Relaxed point defects in Ca3Ti2O7 (Cmc21)

Each is one defect in a periodic cell, named by the atoms that it adds and removes. Nearby atoms may have rearranged, and its site needn't be the most stable one. Unless it was free, the lattice is the bulk crystal's, which may come from another functional.

Sc in place of one Ca atom (Ca23O56ScTi16, atomic moments summing to 0.9 μB), loosely relaxed in HSE06:
96
Lattice="0 0 10.9018 9.6924 2.7029 5.4509 0 10.8114 5.4509" pbc="T T T"
Ca 0.013 4.093 2.723
Ti 1.86 1.373 2.958
O 1.641 5.227 4.065
O 2.206 2.478 4.475
Ca 0.005 6.71 5.447
O 5.86 1.698 5.499
O 3.832 4.404 5.527
Ti 1.844 9.454 5.629
O 0.001 3.676 5.707
Ti 1.946 4.046 5.706
Ca 6.053 4.015 5.814
O 0 9.064 5.787
Ca 3.629 1.321 5.898
Ca 3.628 6.687 5.862
O 8.049 2.909 6.801
O 1.628 5.624 6.79
O 1.663 11.068 6.763
O 2.189 2.962 7.198
O 7.52 5.611 7.221
O 2.202 8.311 7.213
O 3.848 11.828 8.08
O 5.853 3.694 8.243
O 3.827 6.405 8.275
O 5.874 9.13 8.275
Ti 1.958 1.335 8.405
Ti 7.696 4.054 8.392
Ti 1.95 6.77 8.396
Ti 7.772 9.466 8.411
O 9.691 4.421 8.476
Ca 3.627 9.537 8.532
Ca 3.639 4.097 8.616
Ca 6.053 6.827 8.574
O 1.648 5.155 9.513
O 8.058 7.91 9.518
O 1.653 10.596 9.481
O 7.971 2.504 9.556
O 7.493 5.192 9.936
O 2.153 7.878 9.936
O 7.535 10.61 9.945
O 2.379 2.403 10.11
Ca 0.013 1.324 10.892
Ca 9.66 4.047 10.921
Ca 0.044 6.675 10.881
O 3.839 4.469 11.032
O 5.878 7.121 10.987
O 3.828 9.811 10.955
O 5.61 1.653 11.087
Ti 1.987 4.013 11.129
Ti 7.749 6.748 11.121
Ti 1.982 9.486 11.121
Ti 7.71 12.169 11.129
O 0.019 3.668 11.181
Ca 6.035 3.954 11.329
Ca 3.639 6.729 11.311
Ca 6.059 9.419 11.299
Sc 3.629 1.188 11.45
O 8.052 8.319 12.247
O 1.591 10.978 12.183
O 8.016 2.882 12.261
O 1.648 5.611 12.265
O 2.161 8.328 12.647
O 2.19 2.92 12.694
O 7.535 5.619 12.657
O 7.484 11.035 12.671
Ca 9.69 6.805 13.61
Ca 0.01 9.49 13.611
O 3.847 11.75 13.641
Ca 9.663 12.175 13.643
O 3.829 6.447 13.72
O 5.869 9.101 13.714
O 5.874 3.76 13.759
Ti 1.936 6.743 13.839
Ti 7.754 9.456 13.838
Ti 7.787 4.071 13.863
O 9.69 4.463 13.932
O 0.003 7.164 13.929
O 9.674 9.841 13.921
Ca 3.632 4.127 14.038
Ca 6.058 6.794 14.046
Ca 3.635 9.486 14.059
Ca 6.001 12.172 14.118
O 8.067 2.509 14.987
O 8.055 7.921 14.984
O 1.584 10.52 14.995
O 7.529 5.216 15.395
O 2.233 7.92 15.404
O 7.453 10.631 15.385
O 5.872 7.113 16.466
O 3.833 10.004 16.469
Ti 7.777 6.765 16.582
O 9.644 11.761 16.59
Ti 7.842 12.112 16.571
Ca 6.05 9.438 16.779
O 8.075 8.313 17.707
O 7.511 11.015 18.103
Ca 6.06 12.255 19.41

Y in place of one Ca atom (Ca53O126Ti36Y, charge +1), relaxed in r2SCAN:
216
Lattice="9.6924 8.1086 5.4509 -9.6924 8.1086 5.4509 0 0 16.3528" pbc="T T T"
O 0.001 1.743 3.012
Ca -3.639 4.105 3.148
Ca 3.639 4.104 3.149
O -1.636 5.196 4.072
O 1.637 5.196 4.072
O -2.175 2.489 4.496
O 2.176 2.489 4.496
Ca 0 1.326 5.446
Ca 0 6.729 5.447
O -5.872 7.112 5.539
O 5.872 7.111 5.539
O -3.834 4.396 5.555
O 3.835 4.396 5.556
O 0 3.671 5.733
Ti -1.929 4.055 5.678
Ti 1.93 4.055 5.679
Ti -7.759 6.738 5.675
Ti 7.76 6.737 5.675
Ca -3.64 6.714 5.866
Ca 3.64 6.715 5.865
O -8.119 8.372 6.743
O 8.12 8.372 6.743
O -1.633 5.613 6.8
O 1.633 5.613 6.8
O -2.167 2.912 7.22
O 2.166 2.913 7.22
O -2.168 8.321 7.222
O 2.168 8.321 7.222
Ca 0 4.077 8.17
Ca 0 9.484 8.175
O -3.827 6.418 8.281
O 3.828 6.417 8.281
O -5.868 9.095 8.256
O 5.868 9.096 8.256
O -3.83 11.826 8.277
O 3.831 11.825 8.276
Ti -1.927 6.763 8.4
Ti 1.927 6.763 8.4
Ti -7.76 9.471 8.407
Ti 7.76 9.47 8.406
Ti -1.926 12.157 8.393
Ti 1.927 12.157 8.393
O 0 1.731 8.457
O 0 7.14 8.464
O 0 12.541 8.467
Ca -3.635 4.101 8.582
Ca 3.635 4.1 8.582
Ca -6.047 6.789 8.608
Ca 6.047 6.789 8.607
Ca -3.64 9.501 8.588
Ca 3.64 9.501 8.588
O -1.631 5.197 9.527
O 1.631 5.197 9.527
O -8.054 7.897 9.509
O 8.055 7.898 9.509
O -1.636 10.607 9.525
O 1.637 10.607 9.525
O -2.16 2.492 9.948
O 2.159 2.492 9.948
O -2.163 7.899 9.948
O 2.163 7.899 9.948
O -2.167 13.316 9.943
O 2.168 13.316 9.943
Ca 0 1.317 10.874
Ca 0 6.738 10.901
Ca 0 12.132 10.895
O -3.828 4.386 11.008
O 3.828 4.385 11.009
O -5.859 7.093 11.01
O 5.859 7.092 11.009
O -3.833 9.795 11.003
O 3.833 9.795 11.002
Ti -1.925 4.056 11.115
Ti 1.924 4.055 11.115
Ti -7.764 6.752 11.127
Ti 7.765 6.752 11.127
Ti -1.929 9.456 11.127
Ti 1.929 9.455 11.127
O 0 3.662 11.192
O 0 9.084 11.191
O 0 14.48 11.194
Ca -3.631 6.71 11.315
Ca 3.63 6.71 11.314
Ca -6.056 9.411 11.319
Ca 6.056 9.41 11.319
Ca -3.633 12.109 11.307
Ca 3.633 12.109 11.306
O -8.056 8.317 12.247
O 8.057 8.317 12.247
O -1.637 11.026 12.247
O 1.638 11.026 12.247
O -1.632 5.607 12.254
O 1.631 5.608 12.253
O -2.164 2.909 12.679
O 2.162 2.91 12.68
O -2.163 8.315 12.674
O 2.163 8.316 12.674
O -2.165 13.749 12.678
O 2.166 13.75 12.678
Ca 0 4.089 13.605
Ca 0 9.482 13.625
Ca 0 14.891 13.626
O -3.827 6.417 13.737
O 3.828 6.415 13.737
O -5.859 9.124 13.738
O 5.86 9.125 13.738
O -3.829 11.836 13.723
O 3.83 11.835 13.723
Ti -7.765 9.462 13.848
Ti 7.764 9.462 13.848
Ti -1.925 6.758 13.855
Ti 1.925 6.758 13.855
O 0 7.134 13.916
Ti -1.926 12.163 13.855
Ti 1.926 12.163 13.855
O 0 12.549 13.909
O 0 1.753 13.969
Ca -3.636 4.109 14.024
Ca 3.636 4.108 14.023
Ca -6.057 6.803 14.032
Ca 6.057 6.803 14.032
Ca -3.632 9.51 14.031
Ca 3.632 9.51 14.032
O -1.621 5.181 14.981
O 1.621 5.181 14.981
O -8.057 7.901 14.977
O 8.058 7.901 14.978
O -1.634 10.605 14.972
O 1.635 10.605 14.972
O -2.132 2.452 15.427
O 2.131 2.452 15.427
O -2.16 7.894 15.399
O 2.16 7.894 15.399
O -2.165 13.303 15.399
O 2.165 13.303 15.399
Y 0 1.305 16.265
O -3.828 4.376 16.435
O 3.828 4.376 16.435
Ca 0 6.749 16.352
O -3.831 9.795 16.449
O 3.831 9.796 16.449
Ca 0 12.14 16.351
O -5.861 7.092 16.459
O 5.861 7.091 16.459
Ti -1.943 4.051 16.583
Ti 1.943 4.05 16.583
Ti -7.762 6.742 16.568
Ti 7.763 6.743 16.569
O 0 9.085 16.638
Ti -1.929 9.456 16.578
Ti 1.929 9.456 16.578
O 0 14.489 16.634
O 0 3.553 16.66
Ca -6.053 9.409 16.732
Ca 6.053 9.408 16.733
Ca -3.634 6.71 16.757
Ca 3.633 6.71 16.757
Ca -3.635 12.115 16.762
Ca 3.635 12.116 16.762
O -1.617 5.598 17.693
O 1.617 5.598 17.693
O -8.065 8.321 17.704
O 8.065 8.32 17.704
O -1.636 11.017 17.7
O 1.636 11.017 17.7
O -2.189 2.921 18.135
O 2.189 2.922 18.135
O -2.166 8.311 18.119
O 2.166 8.312 18.118
O -2.162 13.724 18.122
O 2.162 13.724 18.122
Ca 0 4.08 19.078
Ca 0 9.483 19.075
Ca 0 14.892 19.073
O -3.832 6.415 19.166
O 3.832 6.414 19.166
O -5.862 9.116 19.185
O 5.862 9.116 19.185
O -3.833 11.826 19.18
O 3.833 11.825 19.18
Ti -1.928 6.757 19.305
Ti 1.928 6.757 19.305
Ti -7.742 9.461 19.267
Ti 7.742 9.462 19.268
Ti -1.927 12.161 19.299
Ti 1.928 12.161 19.298
O 0 7.135 19.361
O 0 12.546 19.364
Ca -6.058 6.793 19.484
Ca 6.058 6.794 19.484
Ca -3.629 9.506 19.485
Ca 3.628 9.505 19.485
O -8.115 7.92 20.436
O 8.116 7.92 20.436
O -1.631 10.603 20.425
O 1.632 10.603 20.425
O -2.168 7.894 20.847
O 2.168 7.894 20.846
O -2.166 13.303 20.849
O 2.167 13.304 20.848
Ca 0 12.134 21.793
O -3.828 9.796 21.9
O 3.828 9.796 21.9
Ti -1.927 9.455 22.027
Ti 1.928 9.455 22.027
O 0 9.075 22.091
O 0 14.483 22.086
Ca -6.05 9.42 22.218
Ca 6.05 9.418 22.217
Ca -3.633 12.111 22.208
Ca 3.633 12.111 22.208
O 1.633 11.021 23.15
O -1.632 11.021 23.15
O -2.161 13.726 23.575
O 2.162 13.727 23.574
Ca 0 14.875 24.507

Y in place of one Ca atom (Ca23O56Ti16Y, charge +1), loosely relaxed in HSE06:
96
Lattice="0 0 10.9018 9.6924 2.7029 5.4509 0 10.8114 5.4509" pbc="T T T"
Ti 1.931 1.367 2.952
O 0.001 1.738 3.004
O 1.644 5.208 4.086
O 2.165 2.494 4.493
O 5.883 1.693 5.542
O 3.816 4.385 5.567
Ti 1.922 4.056 5.675
Ti 1.931 9.443 5.676
Ca 3.642 1.305 5.834
Ca 6.053 4.002 5.858
Ca 3.628 6.702 5.852
O 8.116 2.967 6.747
O 1.575 11.072 6.747
O 1.638 5.612 6.805
O 2.154 2.911 7.233
O 7.503 5.629 7.233
O 2.157 8.337 7.224
Ca 9.69 6.783 8.179
Ca 0 9.484 8.185
O 5.878 3.698 8.262
O 3.816 6.429 8.274
O 5.878 9.129 8.262
O 3.818 11.81 8.263
Ti 1.945 1.355 8.371
Ti 7.757 4.069 8.398
Ti 1.923 6.756 8.407
Ti 7.765 9.46 8.395
Ca 3.637 4.115 8.558
Ca 6.052 6.817 8.597
Ca 3.641 9.502 8.591
O 8.047 2.505 9.516
O 1.635 5.196 9.535
O 8.046 7.913 9.538
O 1.646 10.611 9.517
O 7.526 5.199 9.944
O 2.163 7.903 9.946
O 7.528 10.614 9.941
O 2.125 2.456 9.983
Y 0.002 1.312 10.809
Ca 9.691 4.027 10.879
Ca 0 6.751 10.909
Ca 9.689 9.438 10.906
O 5.876 1.686 11.007
O 3.818 4.374 10.975
O 5.869 7.081 11.016
O 3.823 9.801 11.008
Ti 1.946 4.045 11.131
Ti 7.765 6.758 11.125
Ti 1.932 9.455 11.117
Ti 7.761 12.142 11.127
O 9.691 6.381 11.194
O 0.003 9.101 11.179
O 9.69 11.789 11.197
Ca 3.635 1.302 11.314
Ca 6.057 4.002 11.286
Ca 3.629 6.704 11.303
Ca 6.06 9.402 11.31
O 8.057 2.916 12.256
O 1.625 5.596 12.251
O 8.048 8.314 12.259
O 1.639 11.027 12.259
O 2.187 2.926 12.684
O 7.53 5.612 12.681
O 2.154 8.316 12.663
O 7.533 11.041 12.677
Ca 9.69 6.788 13.63
Ca 0 9.472 13.617
O 5.875 3.713 13.736
O 3.817 6.424 13.718
O 5.87 9.138 13.733
O 3.811 11.829 13.737
Ti 7.741 4.059 13.828
Ti 1.926 6.758 13.846
O 0 7.123 13.914
Ti 7.767 9.462 13.86
O 9.69 9.834 13.919
O 9.69 4.449 13.978
Ca 6.055 6.826 14.014
Ca 3.625 9.502 14.03
Ca 6.052 12.198 14.049
Ca 3.637 4.11 14.051
O 8.109 2.52 14.998
O 8.056 7.899 14.988
O 1.579 10.631 14.995
O 7.559 5.161 15.429
O 2.161 7.911 15.39
O 7.532 10.605 15.399
O 5.872 7.08 16.434
O 3.809 9.805 16.447
Ti 7.744 6.753 16.583
Ti 7.765 12.161 16.572
O 9.691 6.266 16.657
Ca 6.054 9.413 16.747
O 8.066 8.3 17.699
O 7.542 11.019 18.116
Ca 6.061 12.201 19.476

Y in place of one Ca atom (Ca23O56Ti16Y, atomic moments summing to 0.9 μB), loosely relaxed in HSE06:
96
Lattice="0 0 10.9018 9.6924 2.7029 5.4509 0 10.8114 5.4509" pbc="T T T"
Ti 1.932 1.368 2.958
O 0.023 1.765 3.041
O 1.641 5.206 4.078
O 2.194 2.498 4.495
O 5.85 1.721 5.555
O 3.817 4.409 5.562
O 0.013 3.672 5.744
Ti 1.922 4.057 5.679
O 0.018 9.069 5.742
Ti 1.915 9.437 5.684
Ca 3.645 1.296 5.844
Ca 6.05 4.02 5.867
Ca 3.63 6.709 5.868
O 1.574 11.078 6.747
O 8.144 3.02 6.785
O 1.633 5.621 6.799
O 2.18 2.917 7.227
O 7.515 5.645 7.247
O 2.167 8.342 7.227
Ca 9.674 6.797 8.17
O 5.862 9.089 8.232
O 5.877 3.714 8.267
O 3.814 6.426 8.276
O 3.824 11.799 8.262
Ti 1.949 1.358 8.37
Ti 7.774 4.071 8.377
Ti 1.912 6.753 8.414
Ti 7.734 9.47 8.412
O 0.015 1.771 8.511
O 0.005 7.133 8.476
Ca 3.641 4.121 8.571
Ca 6.052 6.798 8.598
Ca 3.647 9.496 8.597
O 8.054 2.5 9.514
O 1.631 5.191 9.527
O 8.051 7.888 9.532
O 1.645 10.608 9.51
O 2.168 7.898 9.95
O 7.492 10.563 9.903
O 2.147 2.454 9.975
O 7.531 5.195 9.96
Ca 9.676 4.028 10.88
Ca 9.672 9.428 10.9
O 5.868 1.7 10.991
O 3.822 4.387 10.97
O 5.863 7.09 11.012
O 3.825 9.795 11.003
Ti 1.947 4.042 11.137
Ti 7.761 6.76 11.115
Ti 1.925 9.452 11.121
Ti 7.752 12.159 11.112
O 0.016 3.549 11.208
O 0.006 9.096 11.184
Ca 3.644 1.293 11.32
Ca 6.06 4.008 11.284
Ca 3.632 6.706 11.312
Ca 6.06 9.409 11.337
O 8.055 2.922 12.243
O 1.622 5.596 12.239
O 1.636 11.028 12.25
O 8.052 8.298 12.26
O 2.21 2.927 12.683
O 7.53 5.618 12.678
O 2.159 8.32 12.666
O 7.502 10.977 12.713
Ca 9.669 6.804 13.619
Ca 9.672 12.193 13.619
O 5.87 3.713 13.732
O 3.816 6.417 13.708
O 3.818 11.817 13.733
Ti 7.742 4.049 13.818
O 5.853 9.105 13.765
Ti 7.747 9.494 13.845
Ti 1.916 6.756 13.85
O 0.004 7.122 13.911
Ca 6.062 6.814 14.021
Ca 3.626 9.498 14.045
Ca 6.054 12.218 14.04
Ca 3.642 4.116 14.061
O 8.137 2.556 14.954
O 8.066 7.877 14.996
O 1.576 10.633 14.987
O 7.567 5.154 15.433
O 2.174 7.909 15.387
O 7.528 10.6 15.414
Y 9.679 4.01 16.251
O 5.867 7.067 16.435
Ca 9.673 9.45 16.356
O 3.81 9.807 16.444
Ti 7.749 6.77 16.572
Ti 7.75 12.155 16.569
Ca 6.055 9.398 16.743
O 8.079 8.291 17.683
O 7.521 11.025 18.109
Ca 9.687 12.17 19.057
Ca 6.064 12.205 19.505

As in place of one Ti atom (AsCa24O56Ti15, charge +1), loosely relaxed in r2SCAN:
96
Lattice="0 0 10.9018 9.6924 2.7029 5.4509 0 10.8114 5.4509" pbc="T T T"
O 3.712 1.051 2.846
As 1.893 1.363 2.936
O 0.111 1.728 3.006
O 1.632 5.208 4.08
O 2.162 2.44 4.412
Ca 0.005 1.314 5.431
O 5.861 1.681 5.548
O 3.822 4.361 5.523
O 0.007 3.662 5.729
Ti 1.913 4.051 5.673
Ti 1.933 9.437 5.669
Ca 6.053 4.003 5.823
O 0.014 9.111 5.765
Ca 3.629 1.322 5.85
Ca 3.632 6.683 5.85
O 8.048 2.919 6.804
O 1.641 5.583 6.795
O 1.64 11.093 6.893
O 2.168 2.891 7.193
O 7.553 5.61 7.236
O 2.168 8.307 7.221
Ca 9.675 6.785 8.186
O 5.873 3.711 8.28
O 3.833 6.394 8.273
O 5.856 9.159 8.281
Ti 1.921 1.353 8.394
Ti 7.728 4.041 8.39
Ti 1.937 6.767 8.403
Ti 7.767 9.476 8.4
O -0.001 1.727 8.462
O 0.012 7.114 8.462
Ca 3.628 4.08 8.581
Ca 6.061 6.821 8.563
Ca 3.619 9.512 8.573
O 8.052 2.499 9.519
O 8.052 7.914 9.532
O 1.638 10.689 9.466
O 1.646 5.188 9.554
O 2.153 2.505 9.938
O 7.566 5.184 9.936
O 2.18 7.913 9.929
O 7.542 10.604 9.96
Ca 9.681 9.449 10.913
O 5.862 1.683 11.009
O 3.816 4.352 11.043
O 5.862 7.073 10.984
O 3.829 9.822 10.978
Ti 1.901 4.037 11.112
Ti 7.763 6.747 11.117
O 0.018 9.104 11.15
Ti 1.946 9.453 11.145
Ti 7.759 12.161 11.125
O 0.004 3.663 11.205
Ca 3.623 1.321 11.285
Ca 6.058 4.013 11.306
Ca 3.635 6.684 11.299
Ca 6.054 9.404 11.295
O 8.061 2.915 12.246
O 1.631 5.593 12.274
O 8.053 8.305 12.254
O 1.641 11.004 12.259
O 2.151 2.826 12.728
O 7.521 5.615 12.671
O 2.173 8.325 12.654
O 7.541 11.019 12.678
Ca 9.679 6.782 13.621
Ca 9.686 12.177 13.644
O 5.86 3.704 13.731
O 3.822 6.425 13.735
O 5.862 9.126 13.729
O 3.829 11.827 13.745
Ti 7.76 4.059 13.843
Ti 1.92 6.744 13.849
O 0.008 7.154 13.918
Ti 7.762 9.458 13.851
Ca 3.629 4.084 14.014
Ca 6.055 6.803 14.036
Ca 3.639 9.505 14.044
Ca 6.056 12.181 14.042
O 8.043 2.49 14.973
O 8.053 7.898 14.99
O 1.638 10.623 15.012
O 7.53 5.197 15.398
O 2.168 7.922 15.411
O 7.538 10.598 15.402
Ca 9.678 4.016 16.346
Ca 9.681 9.446 16.356
O 5.861 7.081 16.479
O 3.827 9.816 16.477
Ti 7.76 6.749 16.579
Ti 7.762 12.165 16.577
Ca 6.055 9.417 16.759
O 8.054 8.317 17.713
O 7.544 11.039 18.132
Ca 9.685 12.203 19.075
Ca 6.018 12.198 19.483

As in place of one Ti atom (AsCa24O56Ti15, charge -1), loosely relaxed in r2SCAN:
96
Lattice="0 0 10.9018 9.6924 2.7029 5.4509 0 10.8114 5.4509" pbc="T T T"
As 2.07 1.459 2.919
O 1.649 5.176 4.086
O 2.356 2.532 4.532
Ca 0.029 1.313 5.404
Ca 0.012 6.71 5.432
O 5.87 1.711 5.554
O 3.86 4.475 5.623
O 0.01 3.657 5.728
Ti 1.949 4.066 5.673
Ti 1.929 9.468 5.667
Ca 3.675 1.294 5.932
Ca 6.067 4.024 5.903
Ca 3.651 6.764 5.878
O 1.607 11.019 6.632
O 8.09 2.917 6.808
O 1.629 5.618 6.816
O 2.169 2.904 7.224
O 7.422 5.629 7.193
O 2.155 8.341 7.24
Ca 0.007 4.083 8.142
Ca 9.686 6.903 8.145
Ca 0.007 9.504 8.116
O 3.89 11.78 8.229
O 5.828 3.699 8.278
O 3.829 6.457 8.274
O 5.846 9.082 8.269
Ti 1.923 1.345 8.397
Ti 7.793 4.088 8.401
Ti 1.928 6.774 8.416
Ti 7.728 9.47 8.401
O 0.004 1.741 8.464
Ca 3.636 4.129 8.532
O 0.008 7.175 8.476
O 9.521 4.663 8.553
Ca 6.039 6.78 8.637
Ca 3.631 9.484 8.614
O 8.088 2.507 9.544
O 1.609 5.181 9.51
O 8.035 7.902 9.543
O 1.567 10.415 9.573
O 7.495 10.61 9.939
O 2.151 2.478 9.954
O 7.403 5.22 9.982
O 2.175 7.833 9.995
O 3.84 4.453 10.906
Ca 0.015 6.715 10.895
O 5.865 1.673 10.999
O 3.841 9.786 11.037
Ti 1.954 4.061 11.104
Ti 7.761 6.735 11.119
O 5.861 7.146 11.071
Ti 1.92 9.465 11.114
Ti 7.78 12.167 11.124
Ca 3.643 1.267 11.244
O 0.013 3.661 11.238
O 9.679 11.74 11.15
Ca 6.028 3.972 11.296
Ca 3.652 6.729 11.346
Ca 6.072 9.429 11.336
O 1.641 11.03 12.237
O 8.062 2.92 12.253
O 1.65 5.606 12.251
O 8.082 8.328 12.263
O 2.361 2.961 12.665
O 7.544 5.63 12.691
O 2.162 8.295 12.721
O 7.533 11.039 12.676
Ca 0.001 9.447 13.646
O 5.869 3.723 13.717
O 3.854 6.431 13.74
O 5.881 9.143 13.735
Ti 7.772 4.072 13.835
Ti 7.792 9.468 13.85
O 3.844 11.819 13.757
Ti 1.937 6.785 13.851
Ca 6.078 6.834 14.016
Ca 3.647 9.498 14.02
Ca 6.076 12.232 14.048
Ca 3.684 4.167 14.111
O 1.645 10.565 14.91
O 8.065 2.504 14.979
O 8.092 7.91 14.974
O 7.532 5.197 15.402
O 2.147 7.86 15.408
O 7.548 10.609 15.407
Ca 9.682 4.05 16.309
O 5.869 7.144 16.392
O 3.841 9.756 16.414
Ti 7.75 6.753 16.58
Ti 7.796 12.155 16.574
Ca 6.063 9.437 16.748
O 9.672 11.73 16.736
O 8.054 8.323 17.7
O 7.492 11.017 18.141
O 9.678 9.793 19.374
Ca 6.073 12.231 19.493

As in place of one Ti atom (AsCa24O56Ti15, atomic moments summing to 0.9 μB), loosely relaxed in r2SCAN:
96
Lattice="0 0 10.9018 9.6924 2.7029 5.4509 0 10.8114 5.4509" pbc="T T T"
As 1.925 1.392 2.951
O 0.027 1.802 3.048
O 1.641 5.194 4.078
O 2.199 2.459 4.494
Ca 0.014 1.333 5.446
Ca 0.005 6.73 5.444
O 5.874 1.707 5.559
O 3.842 4.398 5.553
O 0.008 3.676 5.743
Ti 1.928 4.067 5.665
Ti 1.938 9.468 5.676
Ca 3.657 1.323 5.881
Ca 6.067 4.019 5.865
Ca 3.636 6.714 5.854
O 8.078 2.92 6.808
O 1.643 5.608 6.804
O 1.605 11.049 6.775
O 2.175 2.905 7.217
O 7.536 5.624 7.224
O 2.17 8.325 7.232
Ca 0.006 4.096 8.162
Ca 9.687 6.83 8.158
Ca 0.001 9.478 8.159
O 5.878 3.734 8.289
O 3.839 6.418 8.271
O 5.859 9.118 8.274
O 3.821 11.828 8.283
Ti 1.934 1.366 8.399
Ti 7.786 4.057 8.396
Ti 1.94 6.777 8.407
Ti 7.757 9.471 8.397
O 0.006 1.744 8.455
O 0.007 7.137 8.47
Ca 3.638 4.102 8.576
Ca 6.064 6.799 8.587
Ca 3.635 9.512 8.585
O 8.073 2.5 9.527
O 1.643 5.192 9.532
O 8.057 7.911 9.535
O 1.6 10.583 9.521
O 2.168 2.492 9.953
O 7.535 5.203 9.96
O 2.183 7.893 9.951
O 7.516 10.607 9.951
Ca 0.009 6.74 10.896
O 5.868 1.69 11.001
O 3.837 4.396 10.997
O 5.861 7.099 11.008
O 3.839 9.815 11
Ti 1.927 4.053 11.116
Ti 7.765 6.75 11.12
Ti 1.939 9.478 11.119
Ti 7.777 12.16 11.12
O 0.01 3.668 11.199
O 0.002 9.073 11.208
O 9.691 11.773 11.191
Ca 3.636 1.313 11.31
Ca 6.061 4.004 11.296
Ca 3.637 6.708 11.318
Ca 6.065 9.41 11.315
O 8.066 2.921 12.253
O 1.635 5.61 12.258
O 8.063 8.325 12.257
O 1.645 11.018 12.254
O 2.204 2.91 12.707
O 7.533 5.627 12.682
O 2.172 8.318 12.679
O 7.532 11.033 12.682
Ca 0.011 9.489 13.624
O 5.869 3.722 13.722
O 3.839 6.425 13.734
O 5.865 9.13 13.737
O 3.844 11.832 13.737
Ti 7.768 4.067 13.841
Ti 1.933 6.779 13.843
Ti 7.771 9.468 13.847
O 0 7.136 13.922
Ca 3.652 4.118 14.046
Ca 6.064 6.813 14.036
Ca 3.635 9.516 14.033
Ca 6.066 12.217 14.045
O 8.065 2.5 14.978
O 8.064 7.906 14.982
O 1.639 10.607 14.973
O 7.536 5.199 15.403
O 2.163 7.902 15.401
O 7.539 10.607 15.405
Ca 9.689 4.03 16.317
O 5.866 7.097 16.456
O 3.836 9.803 16.458
Ti 7.767 6.756 16.577
Ti 7.779 12.162 16.58
Ca 6.062 9.419 16.756
O 8.066 8.326 17.703
O 7.521 11.031 18.135
Ca 6.054 12.224 19.492

As in place of one Ti atom (AsCa24O56Ti15, charge +1), loosely relaxed in HSE06:
96
Lattice="0 0 10.9018 9.6924 2.7029 5.4509 0 10.8114 5.4509" pbc="T T T"
O 3.718 1.058 2.844
As 1.899 1.36 2.931
O 0.112 1.717 2.999
O 1.639 5.216 4.082
O 2.16 2.441 4.405
Ca 0.005 1.316 5.44
O 5.871 1.675 5.546
O 3.808 4.352 5.524
O 0.005 3.67 5.724
Ti 1.91 4.057 5.681
Ti 1.938 9.427 5.668
Ca 3.627 1.314 5.844
Ca 6.052 3.997 5.819
Ca 3.633 6.678 5.849
O 0.017 9.12 5.76
O 8.038 2.914 6.802
O 1.647 5.58 6.797
O 1.65 11.08 6.885
O 2.165 2.89 7.188
O 7.553 5.607 7.228
O 2.166 8.303 7.215
Ca 9.678 6.776 8.198
O 5.876 3.714 8.28
O 3.82 6.398 8.274
O 5.867 9.169 8.281
Ti 1.923 1.353 8.402
Ti 7.715 4.035 8.392
Ti 1.937 6.772 8.411
Ti 7.769 9.472 8.405
O 0.001 1.719 8.461
O 0.011 7.106 8.458
Ca 3.623 4.086 8.583
Ca 6.059 6.829 8.559
Ca 3.615 9.521 8.57
O 8.042 2.505 9.518
O 8.044 7.917 9.531
O 1.644 10.694 9.466
O 1.652 5.197 9.554
O 2.151 2.51 9.934
O 7.567 5.188 9.925
O 2.176 7.918 9.923
O 7.549 10.606 9.953
Ca 9.678 9.452 10.925
O 5.874 1.679 11.009
O 3.805 4.348 11.049
O 5.869 7.067 10.982
O 3.819 9.814 10.979
Ti 1.899 4.046 11.11
Ti 7.758 6.748 11.122
O 0.019 9.11 11.146
Ti 7.757 12.159 11.13
O 0.004 3.674 11.199
Ti 1.949 9.453 11.159
Ca 3.622 1.319 11.287
Ca 6.062 4.007 11.308
Ca 3.633 6.681 11.298
Ca 6.057 9.402 11.292
O 8.056 2.908 12.247
O 1.639 5.59 12.274
O 8.045 8.298 12.255
O 1.648 11 12.264
O 2.148 2.832 12.718
O 7.523 5.609 12.663
O 2.174 8.323 12.651
O 7.54 11.015 12.67
Ca 9.677 6.779 13.633
O 5.872 3.707 13.731
O 3.813 6.432 13.734
O 5.87 9.128 13.729
O 3.817 11.834 13.741
Ca 9.685 12.178 13.653
Ti 7.761 4.055 13.85
Ti 1.923 6.738 13.853
O 0.011 7.147 13.914
Ti 7.759 9.457 13.855
Ca 3.63 4.088 14.015
Ca 6.057 6.803 14.033
Ca 3.639 9.513 14.043
Ca 6.055 12.181 14.039
O 8.042 2.497 14.979
O 8.044 7.903 14.989
O 1.644 10.627 15.016
O 7.531 5.2 15.392
O 2.17 7.923 15.404
O 7.539 10.601 15.394
Ca 9.68 4.022 16.363
Ca 9.678 9.449 16.366
O 5.869 7.077 16.476
O 3.817 9.812 16.479
Ti 7.756 6.752 16.583
Ti 7.762 12.166 16.582
Ca 6.059 9.414 16.758
O 8.045 8.311 17.713
O 7.551 11.035 18.124
Ca 9.684 12.2 19.086
Ca 6.038 12.206 19.484
